Relaxed point defects in ZnGa17N18 (Cm)

Each is one defect in a periodic cell, named by the atoms that it adds and removes. Nearby atoms may have rearranged, and its site needn't be the most stable one. Unless it was free, the lattice is the bulk crystal's, which may come from another functional.

One N vacancy (Ga68N71Zn4, net moment 0.8 μB), relaxed in r2SCAN:
143
Lattice="0 -9.5584 0 -0.0137 0 -10.379 16.5219 0 -20.7304" pbc="T T T"
Ga 15.583 -7.961 -28.489
Ga 15.571 -4.779 -28.497
Ga 15.583 -1.597 -28.489
N 15.585 -7.954 -26.544
N 15.591 -4.779 -26.548
N 15.585 -1.605 -26.544
Ga 13.737 -7.962 -25.906
Ga 16.498 -6.369 -25.899
Ga 13.742 -4.779 -25.907
Ga 16.498 -3.189 -25.899
Ga 13.737 -1.597 -25.906
Ga 16.476 0 -25.915
N 13.746 -7.961 -23.961
N 11.019 -6.42 -23.979
N 16.516 -6.367 -23.952
N 13.756 -4.779 -23.955
N 16.516 -3.191 -23.952
N 11.019 -3.138 -23.979
N 13.746 -1.598 -23.961
N 10.995 0 -23.966
N 16.431 0 -23.968
Ga 15.578 -7.963 -23.32
Ga 12.815 -6.37 -23.322
Ga 15.584 -4.779 -23.312
Ga 12.815 -3.188 -23.322
Ga 15.578 -1.596 -23.32
Ga 12.831 0 -23.328
N 10.09 -7.968 -21.372
N 15.582 -7.906 -21.39
N 12.844 -6.37 -21.367
N 15.606 -4.779 -21.356
N 12.844 -3.189 -21.367
N 15.582 -1.653 -21.39
N 10.09 -1.59 -21.372
N 12.848 0 -21.369
N 10.157 -4.779 -21.328
Zn 8.257 -4.779 -20.751
Ga 8.254 -7.957 -20.746
Ga 13.745 -7.952 -20.733
Ga 11.002 -6.367 -20.725
Ga 16.482 -6.374 -20.707
Ga 13.75 -4.779 -20.73
Ga 11.002 -3.191 -20.725
Ga 16.482 -3.185 -20.707
Ga 8.254 -1.601 -20.746
Ga 13.745 -1.607 -20.733
Ga 11.003 0 -20.734
Zn 16.202 0 -20.616
N 8.252 -7.967 -18.787
N 13.773 -7.966 -18.774
N 11.016 -6.379 -18.766
N 13.765 -4.779 -18.773
N 11.016 -3.179 -18.766
N 8.252 -1.591 -18.787
N 13.773 -1.592 -18.774
N 11.012 0 -18.779
N 8.262 -4.779 -18.729
Ga 10.094 -7.966 -18.139
Ga 7.356 -6.366 -18.148
Ga 12.844 -6.374 -18.129
Ga 10.093 -4.779 -18.137
Ga 7.356 -3.193 -18.148
Ga 12.844 -3.184 -18.129
Ga 10.094 -1.593 -18.139
Ga 7.356 0 -18.142
Ga 12.845 0 -18.133
N 10.091 -7.968 -16.19
N 7.33 -6.381 -16.196
N 12.85 -6.37 -16.179
N 10.097 -4.779 -16.18
N 7.33 -3.177 -16.196
N 12.85 -3.189 -16.179
N 10.091 -1.591 -16.19
N 7.333 0 -16.192
N 12.849 0 -16.18
Ga 8.26 -7.965 -15.547
Ga 5.511 -6.367 -15.545
Ga 11.004 -6.37 -15.527
Ga 8.254 -4.779 -15.549
Ga 5.511 -3.191 -15.545
Ga 11.004 -3.188 -15.527
Ga 8.26 -1.594 -15.547
Ga 5.511 0 -15.541
Ga 11.006 0 -15.537
N 8.256 -7.971 -13.6
N 2.77 -7.91 -13.599
N 5.492 -6.374 -13.599
N 2.737 -4.779 -13.588
N 8.191 -4.779 -13.631
N 5.492 -3.185 -13.599
N 2.77 -1.648 -13.599
N 8.256 -1.587 -13.6
N 5.498 0 -13.588
Ga 4.581 -7.961 -12.98
Ga 7.35 -6.366 -12.963
Ga 4.587 -4.779 -12.972
Ga 7.35 -3.193 -12.963
Ga 4.581 -1.597 -12.98
Ga 7.35 0 -12.952
Ga 10.098 -7.959 -12.95
Zn 10.063 -4.779 -12.937
Ga 10.098 -1.6 -12.95
N 4.577 -7.984 -11.008
N 1.806 -6.37 -11.01
N 7.321 -6.428 -11.035
N 4.576 -4.779 -11.002
N 1.806 -3.188 -11.01
N 7.321 -3.13 -11.035
N 4.577 -1.574 -11.008
N 7.341 0 -10.998
Ga 5.564 -6.347 -10.366
Ga 2.749 -4.779 -10.362
Ga 5.564 -3.211 -10.366
Ga 5.533 0 -10.348
Ga 2.91 -7.674 -10.243
Ga 2.91 -1.885 -10.243
N 2.753 -7.962 -8.392
N -0.013 -6.369 -8.406
N 5.504 -6.373 -8.414
N 2.746 -4.779 -8.413
N -0.013 -3.189 -8.406
N 5.504 -3.185 -8.414
N 2.753 -1.596 -8.392
N 5.511 0 -8.403
N 0.002 0 -8.345
Ga 4.598 -4.779 -7.762
Ga 4.63 -7.967 -7.74
Ga 1.798 -6.351 -7.741
Ga 1.798 -3.207 -7.741
Ga 4.63 -1.591 -7.74
Ga 1.809 0 -7.75
N 4.595 -7.966 -5.808
N 1.828 -6.367 -5.809
N 4.588 -4.779 -5.814
N 1.828 -3.192 -5.809
N 4.595 -1.593 -5.808
N 1.836 0 -5.797
Ga 2.762 -7.949 -5.172
Ga 2.757 -4.779 -5.161
Ga 2.762 -1.609 -5.172
Zn 1.808 0 -2.913
Ga 1.826 -6.374 -2.608
Ga 1.826 -3.184 -2.608
